Relaxed structures: amorphous SiO2/HfO2 with an oxide layer of 75% In and 25% Y

Each slab has the added oxide between SiO2 below and HfO2 above. Learned potentials melted, quenched and relaxed it. DFT then relaxed only its middle, for up to 12 steps.

A slab (Hf24In6O108Si24Y2), relaxed in r2SCAN:
164
Lattice="10.5 0 0 0 10.5 0 0 0 29" pbc="T T F"
O 5.556 5.339 5.244
O 2.915 6.08 5.271
O 3.831 10.454 5.284
O 4.749 7.971 5.365
O 6.627 9.704 5.388
O 1.243 9.675 5.519
Si 4.431 6.442 5.75
O 7.293 3.114 5.796
O 9.223 9.119 5.787
Si 5.069 9.499 5.823
O 1.045 4.351 5.905
O 0.517 7.113 5.903
Si 2.395 0.167 6.082
O 1.891 1.73 6.137
O 9.864 2.401 6.208
Si 6.113 4.17 6.243
Si 1.555 5.878 6.161
Si 0.204 8.68 6.295
Si 7.862 9.688 6.464
Si 0.844 2.901 6.641
O 4.822 3.277 6.715
Si 8.362 2.306 6.774
O 8.015 0.734 6.953
O 4.457 6.346 7.364
O 5.171 9.845 7.423
O 6.718 4.893 7.582
O 2.683 10.059 7.569
O 1.917 5.953 7.742
O 7.599 8.615 7.679
O 0.293 8.938 7.902
O 8.348 3.036 8.245
Si 4.509 2.993 8.295
O 0.941 3.118 8.255
Si 3.371 5.82 8.427
Si 4.021 10.445 8.404
O 3.85 1.557 8.494
Si 7.117 3.914 8.825
O 3.652 4.265 8.844
O 5.874 2.968 9.133
Si 7.644 8.7 9.318
O 0.454 0.56 9.4
Si 0.128 9.446 9.39
Si 0.916 2.132 9.6
O 3.544 6.709 9.773
O 7.374 7.189 9.818
O 9.082 9.265 9.776
O 3.726 10.158 9.982
O 7.663 4.609 10.161
O 6.675 9.668 10.19
O 2.364 2.101 10.302
O 0.891 8.328 10.295
O 10.486 2.842 10.746
Si 8.002 6.069 10.786
O 9.613 6.247 10.769
Si 3.111 0.819 11.005
O 6.929 1.647 11.091
O 1.641 5.816 11.204
Si 0.469 7.053 11.231
Si 3.268 6.475 11.368
Si 6.981 0.086 11.535
In 8.713 2.259 11.691
O 4.271 1.489 11.903
O 4.537 5.563 11.911
O 1.954 0.218 11.968
O 8.509 0.034 12.196
O 7.278 6.093 12.247
O 2.969 7.657 12.374
In 0.877 3.975 12.467
O 0.169 7.552 12.707
O 5.89 10.169 12.678
O 9.258 3.786 12.913
Si 5.76 5.839 12.985
Si 4.848 0.797 13.288
Si 1.979 0.73 13.561
O 1.747 2.369 13.57
Y 9.72 9.296 13.691
O 5.432 7.144 13.836
O 6.161 4.562 13.919
O 1.776 5.052 13.944
O 3.492 0.234 13.999
In 1.993 7.12 14.165
O 0.742 0.07 14.285
O 5.692 1.706 14.277
Hf 8.259 4.653 14.535
O 0.34 7.88 15.215
O 8.232 8.842 15.168
In 6.426 7.882 15.401
O 9.944 4.415 15.484
In 5.5 3.193 15.604
Y 1.668 3.482 15.634
O 7.962 6.318 15.632
O 3.122 7.375 15.845
O 7.551 3.557 16.051
O 2.658 1.61 16.222
O 3.79 4.139 16.243
Hf 9.441 7.617 16.437
O 5.62 8.512 17.153
O 0.358 3.047 17.426
Hf 9.103 4.168 17.436
Hf 3.624 7.51 17.632
O 9.556 9.179 17.614
O 10.142 6.08 17.665
O 5.205 2.414 17.796
Hf 3.402 1.259 17.894
O 5.101 6.044 17.863
O 3.681 9.646 18.049
Hf 3.963 4.315 18.256
O 2.519 5.695 18.362
O 7.761 5.151 18.619
O 8.708 2.648 18.697
O 2.615 2.938 18.841
O 1.982 7.971 18.996
Hf 5.757 9.424 18.992
O 7.256 0.239 19.09
O 1.775 0.634 19.075
In 6.784 2.346 19.32
Hf 0.483 2.362 19.266
Hf 0.769 6.22 19.311
O 7.315 8.061 19.327
Hf 6.401 6.185 19.394
Hf 8.925 9.469 19.375
O 4.554 0.453 19.901
O 0.038 4.329 19.85
O 5.27 4.31 19.864
O 4.693 7.872 19.88
Hf 2.623 9.587 19.856
O 9.954 0.653 19.96
O 10.057 7.771 19.973
O 1.003 2.49 21.526
O 6.253 2.49 21.524
O 1.005 5.99 21.528
O 6.254 5.992 21.526
O 1.007 9.485 21.531
O 6.255 9.488 21.527
O 3.727 2.498 21.72
O 8.976 2.489 21.718
O 3.725 6.001 21.722
O 8.977 5.993 21.722
O 3.727 9.495 21.721
O 8.979 9.49 21.721
Hf 4.842 0.746 22.008
Hf 10.092 0.741 22.009
Hf 4.842 4.249 22.008
Hf 10.092 4.241 22.009
Hf 4.844 7.747 22.01
Hf 10.096 7.742 22.013
Hf 2.256 2.496 23.11
Hf 7.504 2.489 23.108
Hf 2.256 5.997 23.114
Hf 7.507 5.991 23.111
Hf 2.259 9.494 23.115
Hf 7.508 9.49 23.111
O 0.961 0.746 23.483
O 3.402 0.748 23.532
O 6.209 0.744 23.483
O 8.652 0.74 23.533
O 0.96 4.247 23.484
O 3.403 4.248 23.534
O 6.21 4.245 23.482
O 8.652 4.239 23.532
O 0.965 7.741 23.489
O 3.408 7.749 23.541
O 6.215 7.742 23.484
O 8.657 7.742 23.539

A slab (Hf24In6O108Si24Y2), relaxed in r2SCAN:
164
Lattice="10.5 0 0 0 10.5 0 0 0 29" pbc="T T F"
O 7.792 6.409 5.386
O 9.318 0.576 5.5
O 6.5 4.325 5.539
O 5.131 6.697 5.494
O 0.735 9.336 5.524
O 4.4 3.028 5.576
O 9.634 3.344 5.67
O 7.236 1.981 5.825
O 1.735 3.892 5.761
O 2.828 7.731 5.783
O 10.344 5.91 5.877
Si 6.416 5.857 5.961
Si 5.953 2.95 6.141
O 9.013 8.357 6.14
Si 8.843 1.992 6.16
Si 9.833 9.723 6.236
Si 0.259 4.372 6.28
Si 9.035 6.769 6.342
Si 2.049 9.017 6.381
Si 3.193 3.701 6.489
O 2.794 10.474 6.489
Si 3.943 6.858 6.597
O 3.531 5.275 6.97
O 3.059 2.506 7.612
O 6.294 5.914 7.59
O 9.304 1.963 7.729
O 5.747 2.725 7.73
Si 2.815 0.906 7.841
O 4.352 7.884 7.833
O 9.842 10.011 7.836
O 0.318 4.396 7.908
O 8.743 6.346 7.914
O 1.593 8.544 7.864
O 1.346 0.961 8.532
Si 10.226 0.905 8.563
O 3.918 0.04 8.726
Si 7.461 5.685 8.692
O 7.516 4.09 9.009
Si 4.239 8.978 9.082
Si 6.42 2.872 9.203
O 1.285 6.465 9.265
Si 0.588 5.002 9.417
Si 1.549 8.023 9.371
O 6.72 1.343 9.786
O 5.651 9.231 9.846
O 2.996 8.43 10.004
O 8.185 9.552 9.959
O 9.786 1.186 10.067
O 6.696 6.186 10.055
O 1.775 4.198 10.218
O 0.302 8.713 10.155
O 5.497 3.663 10.277
O 9.795 5.117 10.378
Si 6.777 10.284 10.382
Si 5.55 5.21 10.814
O 3.992 5.66 10.814
Si 9.405 8.998 10.868
Si 2.797 4.674 11.396
Si 10.216 1.152 11.615
O 8.853 7.81 11.813
O 1.248 1.267 11.865
O 6.775 10.288 12.034
O 9.684 10.13 12.069
O 3.408 3.448 12.195
Y 8.825 5.643 12.21
O 6.2 5.33 12.277
O 9.318 2.231 12.423
O 1.928 5.525 12.533
O 4.421 9.409 12.999
Y 2.371 2.071 13.383
O 6.142 2.227 13.441
In 8.252 9.046 13.475
Hf 5.687 0.355 13.762
Hf 8.028 2.468 13.863
O 7.894 4.393 13.851
O 10.229 5.835 13.926
Si 1.272 5.355 14.011
Hf 6.236 5.671 14.211
O 4.662 6.914 14.201
O 7.608 7.114 14.196
Si 4.361 8.471 14.296
O 7.769 0.387 14.522
O 1.567 3.818 14.648
O 3.902 1.05 14.668
O 1.097 0.801 14.935
O 9.617 8.86 15.091
O 1.972 6.18 15.239
O 2.98 8.771 15.152
O 5.559 9.253 15.213
O 9.153 2.445 15.674
In 9.77 0.291 15.807
O 5.665 4.63 15.812
In 9.05 7.014 15.833
Hf 2.667 0.208 16.015
O 8.66 5.087 16.39
Hf 2.154 7.502 16.622
In 2.071 3.836 16.718
Si 9.032 3.62 16.815
O 1.433 9.356 17.015
O 7.365 7.582 17.17
O 1.96 1.745 17.309
O 4.052 7.633 17.336
In 5.733 9.078 17.321
O 3.943 3.194 17.534
O 0.195 7.261 17.481
O 4.123 0.129 17.599
O 7.628 3.032 17.587
O 0.001 3.615 17.633
Hf 5.752 3.96 17.581
O 9.899 0.305 17.971
O 2.306 5.603 18.058
O 7.022 10.459 18.098
O 5.629 5.5 18.786
Hf 0.488 9.137 18.784
Hf 3.548 1.559 18.857
Hf 0.478 1.797 18.938
Hf 7.425 1.527 19.035
In 0.311 5.756 18.991
Hf 7.578 6.93 19.015
Hf 3.975 6.7 19.06
O 8.826 5.456 19.167
O 1.735 0.215 19.35
O 5.598 2.408 19.322
O 2.096 7.901 19.446
O 5.591 7.993 19.474
O 9.14 8.249 19.512
O 9.155 2.433 19.594
O 2.084 2.917 19.564
O 0.348 1.514 21.139
O 3.845 1.515 21.139
O 7.346 1.515 21.141
O 0.348 6.765 21.131
O 3.849 6.766 21.131
O 7.35 6.766 21.133
O 0.348 4.041 21.329
O 3.845 4.04 21.326
O 7.347 4.042 21.329
O 0.348 9.292 21.329
O 3.853 9.294 21.328
O 7.351 9.295 21.325
Hf 2.096 2.923 21.621
Hf 5.596 2.926 21.619
Hf 9.096 2.926 21.62
Hf 2.1 8.178 21.612
Hf 5.601 8.178 21.612
Hf 9.098 8.177 21.615
Hf 0.349 0.261 22.723
Hf 3.851 0.261 22.722
Hf 7.35 0.262 22.723
Hf 0.349 5.513 22.716
Hf 3.847 5.514 22.715
Hf 7.348 5.514 22.716
O 2.096 1.554 23.097
O 5.593 1.558 23.095
O 9.1 1.556 23.095
O 2.099 4.364 23.146
O 5.596 4.368 23.141
O 9.097 4.366 23.144
O 2.097 6.806 23.084
O 5.598 6.809 23.086
O 9.101 6.807 23.088
O 2.101 9.612 23.142
O 5.603 9.614 23.144
O 9.096 9.613 23.147

A slab (Hf24In6O108Si24Y2), relaxed in r2SCAN:
164
Lattice="10.5 0 0 0 10.5 0 0 0 29" pbc="T T F"
O 3.676 7.601 5.142
O 3.082 10.198 5.276
O 2.122 2.226 5.438
O 2.661 4.949 5.432
O 5.307 5.463 5.357
O 0.123 4.007 5.634
O 5.762 9.239 5.649
Si 3.829 6.07 5.739
Si 4.127 9.036 5.821
O 0.396 0.261 5.867
O 7.866 4.524 5.891
O 7.292 7.121 5.882
O 8.358 9.813 5.946
Si 1.979 0.696 6.014
O 8.884 2.026 5.992
Si 1.704 3.715 5.995
Si 6.698 5.622 6.238
Si 9.169 3.607 6.316
Si 7.172 8.71 6.315
Si 9.377 0.523 6.444
O 3.804 6.419 7.322
O 4.008 9.13 7.437
O 2.336 0.606 7.609
O 1.901 3.538 7.598
O 6.119 5.39 7.79
O 9.402 3.874 7.901
O 7.287 8.563 7.948
O 9.405 0.626 8.071
O 8.967 6.445 8.185
Si 3.455 10.267 8.433
Si 4.685 5.792 8.513
Si 9.754 5.168 8.806
O 0.86 5.498 8.858
Si 8.414 7.812 8.859
O 4.608 0.813 8.956
Si 2.049 4.371 8.987
O 3.671 4.623 9.07
O 9.586 8.872 9.201
Si 9.601 10.461 9.5
O 4.857 6.748 9.789
O 2.939 9.487 9.758
O 0.472 0.272 10.285
O 1.574 3.542 10.315
O 9.339 4.776 10.311
O 7.809 7.445 10.312
O 8.439 0.602 10.43
Si 4.811 1.258 10.511
O 6.244 1.902 10.801
O 3.675 2.296 10.933
O 2.39 6.27 10.907
Si 3.936 6.648 11.133
Si 3.384 9.451 11.327
O 4.593 0.005 11.508
Si 7.652 1.538 11.486
Si 2.307 2.817 11.562
Si 8.885 4.474 11.826
Si 8.459 7.214 11.786
Si 0.8 0.233 11.873
O 8.281 2.975 11.906
O 10.065 7.257 11.879
O 4.013 8.085 11.854
O 1.317 1.73 12.233
O 4.571 5.603 12.182
O 7.905 5.72 12.225
O 2.042 9.744 12.185
In 1.061 6.013 12.415
O 7.952 8.457 12.719
O 10.026 10.252 12.728
O 7.553 0.632 12.837
O 2.683 3.831 12.765
O 10.126 4.509 12.913
Si 8.525 9.884 13.26
Si 3.713 4.944 13.388
O 2.546 5.951 14.036
O 4.874 4.485 14.389
O 8.533 9.717 14.864
O 9.918 2.09 14.986
In 9.275 4.048 15.029
O 8.206 5.761 15.135
O 3.261 1.602 15.319
In 8.806 7.686 15.745
In 4.79 2.834 15.814
Y 6.133 5.735 15.94
In 1.364 1.604 15.977
In 8.824 0.862 16.208
O 6.838 3.487 16.161
O 0.304 7.587 16.157
Y 1.825 5.862 16.282
O 6.852 7.83 16.333
O 0.339 4.279 16.36
O 3.557 4.418 16.62
O 0.156 0.002 16.709
O 7.965 0.027 17.832
O 8.878 2.433 17.901
O 2.176 7.528 17.899
Hf 0.416 8.78 17.898
O 1.701 2.395 17.975
O 5.742 5.115 18.006
O 8.909 8.024 18.047
O 5.178 2.517 18.059
O 5.129 7.588 18.118
O 8.773 5.016 18.194
Hf 6.896 8.781 18.209
O 2.052 10.068 18.238
O 5.215 10.14 18.159
Hf 7.108 3.613 18.367
O 1.736 4.943 18.362
Hf 3.405 3.609 18.485
Hf 10.469 3.735 18.45
Hf 3.651 8.855 18.664
Hf 8.729 0.929 19.584
Hf 1.677 0.989 19.646
Hf 5.285 1.023 19.637
Hf 8.894 6.431 19.639
O 0.22 7.465 19.631
Hf 5.398 6.242 19.674
O 7.047 2.153 19.782
O 10.489 2.197 19.844
Hf 1.873 6.365 19.76
O 7.093 7.411 19.752
O 3.444 2.081 19.855
O 10.44 10.145 19.858
O 3.686 4.872 20.042
O 7.034 4.853 20.137
O 10.492 4.954 20.143
O 3.579 7.429 20.111
O 7.055 10.105 20.11
O 3.625 10.136 20.209
O 1.803 0.776 21.772
O 5.303 0.779 21.766
O 8.794 0.778 21.768
O 1.805 6.028 21.776
O 5.308 6.031 21.778
O 8.797 6.029 21.78
O 1.808 3.499 21.965
O 5.305 3.502 21.97
O 8.803 3.502 21.968
O 1.807 8.749 21.968
O 5.309 8.748 21.971
O 8.806 8.749 21.968
Hf 0.056 4.616 22.257
Hf 3.556 4.615 22.259
Hf 7.054 4.619 22.262
Hf 0.055 9.864 22.253
Hf 3.558 9.863 22.252
Hf 7.056 9.865 22.252
Hf 1.806 2.026 23.355
Hf 5.304 2.025 23.355
Hf 8.802 2.028 23.354
Hf 1.807 7.279 23.36
Hf 5.308 7.278 23.364
Hf 8.805 7.279 23.364
O 0.048 0.731 23.724
O 3.558 0.729 23.725
O 7.051 0.732 23.726
O 0.057 5.982 23.731
O 3.556 5.981 23.733
O 7.053 5.982 23.742
O 0.057 3.172 23.777
O 3.553 3.171 23.784
O 7.054 3.174 23.784
O 0.056 8.425 23.782
O 3.557 8.423 23.782
O 7.059 8.427 23.786

A slab (Hf24In6O108Si24Y2), relaxed in r2SCAN:
164
Lattice="10.5 0 0 0 10.5 0 0 0 29" pbc="T T F"
O 2.317 4.683 5.124
O 4.77 3.497 5.317
O 10.159 4.002 5.286
O 4.715 6.122 5.395
O 7.372 3.883 5.676
Si 3.841 4.795 5.716
O 1.594 2.268 5.898
Si 1.159 3.825 5.912
O 6.919 7.622 5.928
O 6.469 1.469 6.15
Si 6.066 3.047 6.2
Si 8.874 3.632 6.238
O 2.811 0.039 6.27
O 8.157 9.908 6.271
Si 5.41 7.195 6.404
O 8.982 2.022 6.531
O 4.389 8.449 6.473
O 9.612 7.793 6.685
Si 7.846 0.887 6.827
Si 8.081 8.376 6.812
Si 2.26 1.358 7.046
Si 3.17 9.232 7.163
O 3.602 4.779 7.315
O 1.856 8.238 7.33
O 1.033 4.197 7.499
O 8.996 4.578 7.561
O 5.712 3.369 7.772
Si 0.318 7.854 7.806
O 3.384 2.216 7.859
O 5.585 6.609 7.92
O 1.217 0.791 8.149
Si 4.162 3.597 8.258
O 7.768 0.681 8.412
Si 10.361 4.846 8.413
O 7.567 8.204 8.371
O 3.718 9.927 8.54
O 0.245 6.421 8.579
O 10.392 9.069 8.782
Si 6.624 7.123 9.134
Si 0.516 10.436 9.313
Si 8.3 1.197 9.822
O 4.135 3.673 9.899
O 10.404 4.266 9.891
O 7.318 5.896 9.866
O 9.789 0.643 10.007
Si 3.26 10.17 10.084
O 8.304 2.777 10.185
O 3.792 1.122 10.448
O 1.676 10.093 10.377
O 6.155 7.98 10.554
O 7.301 0.44 10.806
Si 9.527 3.511 11.022
Si 4.14 2.538 11.095
O 3.864 9.044 11.053
O 10.473 2.367 11.625
Si 5.298 8.776 11.711
O 5.586 2.296 11.81
Y 7.405 6.066 11.993
Si 6.575 1.022 12.115
O 9.025 4.567 12.159
O 3.091 2.914 12.261
O 5.775 10.134 12.489
O 5.174 7.677 12.912
O 7.711 1.573 13.11
In 10.331 1.508 13.379
O 8.414 7.526 13.377
O 6.433 4.931 13.632
Si 2.419 2.646 13.73
O 0.986 3.385 13.801
O 1.969 1.061 14.037
Y 0.087 5.244 14.346
O 0.359 7.412 14.288
In 7.628 3.147 14.489
Si 4.615 7.881 14.466
Si 9.48 8.2 14.466
O 9.75 9.889 14.53
O 3.607 9.101 14.734
O 3.805 6.474 14.775
O 3.335 3.164 14.904
In 4.837 4.426 14.979
O 9.28 1.846 15.145
O 8.743 4.75 15.178
In 7.391 6.343 15.239
O 5.975 8.07 15.355
O 6.059 2.599 15.645
Hf 2.601 10.468 15.826
Si 9.627 0.437 15.868
O 8.687 7.893 15.883
O 5.985 5.382 16.317
In 2.414 6.904 16.322
O 0.972 5.4 16.367
O 0.613 0.765 16.487
O 1.601 8.791 16.547
O 4.165 0.786 16.594
In 7.015 8.937 16.974
O 8.664 10.389 16.992
Hf 5.557 1.948 17.486
O 3.929 6.531 17.762
O 4.494 3.676 17.859
O 1.976 3.407 18.11
O 6.932 7.1 18.073
O 2.252 0.079 18.175
O 6.52 0.122 18.157
O 6.982 3.547 18.17
Hf 5.698 5.325 18.284
Hf 0.896 1.708 18.441
Hf 0.69 5.007 18.359
O 1.406 7.021 18.45
Hf 0.761 8.999 18.452
O 9.966 3.139 18.565
O 9.38 8.445 18.806
O 10.201 0.297 19.222
O 9.454 5.51 19.234
O 4.524 1.687 19.446
O 4.343 8.694 19.532
Hf 8.192 10.47 19.478
Hf 3.38 3.496 19.603
Hf 8.297 3.656 19.588
Hf 3.209 7.01 19.603
Hf 8.194 7.085 19.637
Hf 3.534 10.447 19.743
O 4.406 5.299 19.921
O 7.601 1.773 20.113
O 1.866 5.127 20.068
O 7.07 5.314 20.095
O 1.86 8.864 20.138
O 1.985 1.802 20.154
O 7.255 8.845 20.207
O 3.129 0.031 21.771
O 8.381 0.024 21.779
O 3.127 3.533 21.775
O 8.378 3.53 21.778
O 3.123 7.04 21.773
O 8.375 7.029 21.777
O 0.604 0.032 21.966
O 5.855 0.031 21.972
O 0.602 3.533 21.967
O 5.854 3.531 21.972
O 0.599 7.034 21.967
O 5.85 7.031 21.969
Hf 1.72 1.782 22.256
Hf 6.97 1.78 22.265
Hf 1.716 5.285 22.258
Hf 6.967 5.283 22.263
Hf 1.719 8.783 22.255
Hf 6.968 8.781 22.262
Hf 4.382 0.03 23.357
Hf 9.637 0.028 23.358
Hf 4.383 3.53 23.359
Hf 9.634 3.53 23.36
Hf 4.38 7.033 23.357
Hf 9.632 7.031 23.359
O 3.091 1.784 23.728
O 8.344 1.783 23.734
O 3.087 5.287 23.728
O 8.341 5.283 23.733
O 3.09 8.787 23.729
O 8.341 8.78 23.735
O 0.283 1.78 23.78
O 5.531 1.78 23.785
O 0.281 5.282 23.782
O 5.528 5.282 23.785
O 0.283 8.781 23.782
O 5.53 8.779 23.785

A slab (Hf24In6O108Si24Y2), relaxed in r2SCAN:
164
Lattice="10.5 0 0 0 10.5 0 0 0 29" pbc="T T F"
O 1.498 8.148 5.197
O 4.139 8.991 5.326
O 9.318 9.075 5.298
O 3.448 6.298 5.616
O 6.758 9.815 5.566
Si 2.994 7.885 5.8
Si 0.307 8.926 5.988
O 0.81 10.486 6.091
Si 8.231 9.89 6.225
Si 5.265 9.789 6.252
O 5.073 0.924 6.427
O 8.931 0.849 6.616
O 4.364 3.748 6.657
O 0.397 2.699 6.869
Si 3.603 5.219 6.877
Si 0.012 1.104 6.979
Si 4.455 2.186 7.264
O 2.082 4.79 7.308
O 2.825 8.132 7.407
O 10.45 8.149 7.406
O 2.952 1.601 7.462
O 5.263 8.869 7.63
O 8.076 9.159 7.658
Si 1.056 3.74 7.977
O 4.382 6.175 7.985
O 8.307 6.559 8.077
Si 9.045 8.014 8.236
Si 4.171 7.804 8.266
O 0.596 0.721 8.477
O 5.297 2.321 8.663
Si 2.056 1.378 8.795
O 6.665 4.502 8.778
O 10.365 4.466 8.784
O 1.799 2.933 9.192
Si 7.587 5.734 9.266
Si 6.01 3.317 9.697
O 9.493 8.304 9.746
O 3.837 8.089 9.787
O 2.79 0.63 10
O 6.688 6.848 10.059
Si 9.953 4.277 10.393
O 8.619 5.229 10.395
O 7.1 2.447 10.465
O 9.588 2.718 10.71
O 5.006 3.836 10.859
Si 4.171 8.35 11.303
Si 9.766 8.425 11.322
O 5.809 8.783 11.423
Si 6.898 7.48 11.518
Si 3.029 0.626 11.596
Si 8.225 2.516 11.627
O 0.342 4.825 11.64
O 10.29 9.877 11.765
O 4.428 1.436 11.924
O 0.306 7.341 11.877
O 8.284 8.12 11.942
O 3.459 9.609 11.954
Si 4.495 3.114 12.243
O 3.924 7.059 12.218
O 7.871 1.057 12.384
O 1.746 0.955 12.487
O 2.973 3.565 12.482
O 6.368 6.502 12.689
O 8.263 3.611 12.752
Si 0.215 5.988 12.797
In 5.967 10.326 13.036
Si 0.595 10.441 13.089
Si 5.003 6.972 13.458
O 5.364 3.324 13.564
O 1.518 5.959 13.831
O 9.484 6.086 13.831
O 10.042 0.876 13.923
Si 8.43 0.813 13.981
O 5.255 8.462 14.008
O 1.197 9.28 13.972
O 7.814 9.794 14.077
In 2.845 4.446 14.27
O 4.873 0.577 14.631
O 4.375 6.019 14.588
Y 8.363 4.294 14.803
O 7.693 1.859 14.927
In 8.128 8.026 15.31
O 7.077 6.252 15.409
Y 1.269 7.703 15.376
In 5.56 2.313 15.467
In 4.804 9.437 15.871
O 3.743 3.873 16.004
O 9.982 3.706 16.074
O 9.926 8.366 16.204
O 6.587 3.898 16.288
Hf 5.447 5.59 16.326
O 3.099 8.433 16.268
O 6.689 8.968 16.425
O 5.17 1.965 17.69
O 5.18 7.061 17.731
O 1.319 7.222 17.853
O 8.309 2.157 18.035
Hf 9.93 3.51 17.993
In 3.241 3.424 18.087
O 1.37 4.362 18.084
O 4.995 4.619 18.15
O 8.288 4.711 18.124
O 8.33 7.364 18.085
O 4.751 9.71 18.076
O 1.327 9.802 18.104
O 8.428 9.863 18.217
Hf 10.064 8.522 18.313
Hf 2.942 8.551 18.318
Hf 6.698 3.3 18.433
Hf 6.712 8.575 18.415
O 3.024 1.732 19.236
O 10.414 1.846 19.226
Hf 4.885 0.703 19.488
Hf 1.37 5.828 19.53
Hf 8.453 0.787 19.551
Hf 8.389 6.02 19.644
Hf 1.378 0.592 19.655
Hf 4.905 5.985 19.657
O 3.16 7.083 19.655
O 10.182 7.12 19.794
O 6.572 1.85 19.858
O 6.583 7.138 19.918
O 3.158 4.603 20.048
O 10.102 4.613 19.997
O 6.563 9.881 20.008
O 6.632 4.588 20.084
O 3.132 9.826 20.054
O 10.134 9.881 20.083
O 1.38 0.513 21.714
O 4.865 0.505 21.709
O 8.384 0.507 21.714
O 1.381 5.762 21.709
O 4.881 5.758 21.712
O 8.363 5.761 21.714
O 1.375 3.239 21.912
O 4.874 3.229 21.895
O 8.369 3.235 21.901
O 1.38 8.485 21.901
O 4.878 8.481 21.903
O 8.381 8.485 21.911
Hf 10.122 4.35 22.194
Hf 3.127 4.352 22.193
Hf 6.62 4.354 22.197
Hf 3.128 9.602 22.195
Hf 6.627 9.596 22.193
Hf 10.131 9.604 22.2
Hf 1.376 1.766 23.298
Hf 4.872 1.765 23.29
Hf 8.372 1.768 23.292
Hf 1.379 7.018 23.292
Hf 4.877 7.014 23.296
Hf 8.376 7.014 23.298
O 3.123 0.474 23.67
O 6.622 0.474 23.656
O 10.129 0.476 23.672
O 3.129 2.917 23.721
O 6.619 2.915 23.721
O 10.118 2.915 23.72
O 3.129 5.725 23.664
O 6.622 5.722 23.675
O 10.125 5.725 23.66
O 3.127 8.167 23.722
O 6.626 8.164 23.723
O 10.132 8.164 23.724

A slab (Hf24In6O108Si24Y2), relaxed in r2SCAN:
164
Lattice="10.5 0 0 0 10.5 0 0 0 29" pbc="T T F"
O 9.98 6.447 5.126
O 8.835 9.25 5.146
O 1.002 4.284 5.472
O 8.344 1.584 5.553
Si 9.176 7.733 5.764
O 4.013 0.08 5.927
O 3.7 4.014 5.889
O 8.813 4.104 5.867
O 5.351 8.254 5.92
O 2.123 1.965 5.992
Si 10.143 5.045 5.966
O 7.734 7.048 5.956
Si 8.335 0.041 6.075
O 6.27 3.27 6.138
Si 2.203 3.553 6.297
Si 7.845 2.907 6.388
O 1.362 9.98 6.351
O 6.756 10.362 6.415
O 5.545 5.747 6.507
Si 5.262 9.753 6.543
Si 2.582 0.539 6.58
Si 6.294 7.138 6.637
Si 5.084 4.227 6.705
O 10.095 8.07 7.061
O 9.394 0.018 7.33
Si 0.196 9.522 7.416
O 10.331 5.324 7.568
O 1.98 3.914 7.885
O 7.871 2.614 8.003
O 4.989 9.603 8.13
O 2.798 0.661 8.179
O 6.611 7.559 8.184
O 4.756 4.007 8.275
Si 0.583 4.335 8.615
O 10.26 2.956 8.788
O 0.914 9.46 8.865
Si 6.039 8.774 9.085
Si 8.844 2.371 9.27
O 3.762 6.252 9.31
Si 2.291 10.139 9.394
O 7.199 9.769 9.533
Si 4.415 4.782 9.655
O 3.046 8.757 9.731
O 9.13 0.904 9.85
O 0.848 5.163 9.963
Si 3.855 7.52 10.313
O 5.785 5.093 10.399
O 5.378 8.114 10.405
O 3.398 3.946 10.565
O 2.244 0.481 10.748
O 8.195 3.111 10.655
Si 8.218 10.308 10.651
O 9.102 6.19 10.956
Si 0.064 5.645 11.291
In 2.806 2.284 11.38
In 7.407 5.186 11.419
O 8.973 9.199 11.459
O 7.379 0.761 11.718
O 3.398 7.053 11.779
Si 7.848 2.243 12.066
O 0.018 4.318 12.207
O 0.783 6.825 12.169
O 6.571 3.075 12.639
O 4.264 1.623 12.82
O 1.32 2.105 12.854
Si 2.241 7.086 12.906
O 9.121 2.333 13.052
Si 0.089 3.074 13.225
O 7.716 6.015 13.239
Y 8.786 8.036 13.189
Si 5.225 2.701 13.567
O 2.253 8.555 13.632
O 4.461 4.068 13.915
Y 2.757 0.377 14.116
O 2.512 6.008 14.081
O 6.92 8.43 14.412
O 0.23 3.663 14.737
O 9.701 9.122 14.718
In 6.572 6.181 14.901
O 5.803 2.045 14.983
O 2.708 2.22 15.298
O 7.255 4.137 15.391
O 4.158 9.676 15.374
Hf 3.062 4.173 15.49
In 2.887 7.768 15.545
O 1.186 0.073 15.68
In 9.292 4.633 15.763
O 4.981 7.066 15.881
Hf 5.968 9.124 15.935
Si 0.098 9.375 15.993
Si 6.145 3.191 16.12
O 8.278 6.428 16.153
O 0.958 8.051 16.413
O 4.836 4.049 16.526
O 2.569 5.858 16.639
In 1.42 1.559 17.116
O 6.9 10.457 17.166
O 9.76 10.039 17.29
O 9.948 2.361 17.548
O 6.895 2.649 17.479
O 2.328 3.361 17.47
O 10.164 5.161 17.559
O 6.497 7.996 17.68
O 3.255 8.133 17.738
Hf 8.36 1.099 17.936
Hf 4.748 6.666 17.995
Hf 1.338 6.537 18.146
Hf 8.254 6.503 18.236
O 6.342 5.441 18.324
O 10 7.557 18.358
O 1.51 10.403 18.751
O 3.505 5.615 19.038
Hf 10.159 3.772 19.196
O 4.852 10.362 19.221
Hf 6.66 3.731 19.313
Hf 2.925 3.776 19.331
Hf 3.18 9.337 19.336
Hf 6.544 9.265 19.309
Hf 10.282 9.271 19.255
O 8.451 4.914 19.463
O 1.154 5.09 19.54
O 8.415 10.306 19.454
O 8.262 2.415 19.663
O 4.809 2.947 19.704
O 1.265 2.541 19.798
O 4.898 7.827 19.753
O 7.996 7.76 19.81
O 1.462 7.973 19.764
O 3.047 3.755 21.413
O 6.552 3.76 21.415
O 10.049 3.757 21.41
O 3.062 9.009 21.421
O 6.558 9.011 21.425
O 10.053 9.006 21.422
O 3.053 1.233 21.61
O 6.554 1.236 21.617
O 10.053 1.232 21.604
O 3.053 6.486 21.608
O 6.553 6.486 21.615
O 10.053 6.485 21.608
Hf 1.302 2.35 21.895
Hf 4.802 2.351 21.901
Hf 8.305 2.351 21.898
Hf 1.304 7.601 21.903
Hf 4.805 7.603 21.907
Hf 8.305 7.605 21.908
Hf 3.05 5.016 22.994
Hf 6.552 5.016 22.999
Hf 10.051 5.015 22.993
Hf 3.055 10.267 23.002
Hf 6.555 10.269 23.006
Hf 10.055 10.269 23
O 1.302 0.919 23.426
O 4.801 0.918 23.431
O 8.308 0.92 23.428
O 1.3 3.726 23.363
O 4.801 3.726 23.368
O 8.302 3.727 23.367
O 1.302 6.165 23.424
O 4.799 6.165 23.43
O 8.304 6.166 23.428
O 1.307 8.977 23.372
O 4.805 8.979 23.377
O 8.305 8.978 23.38
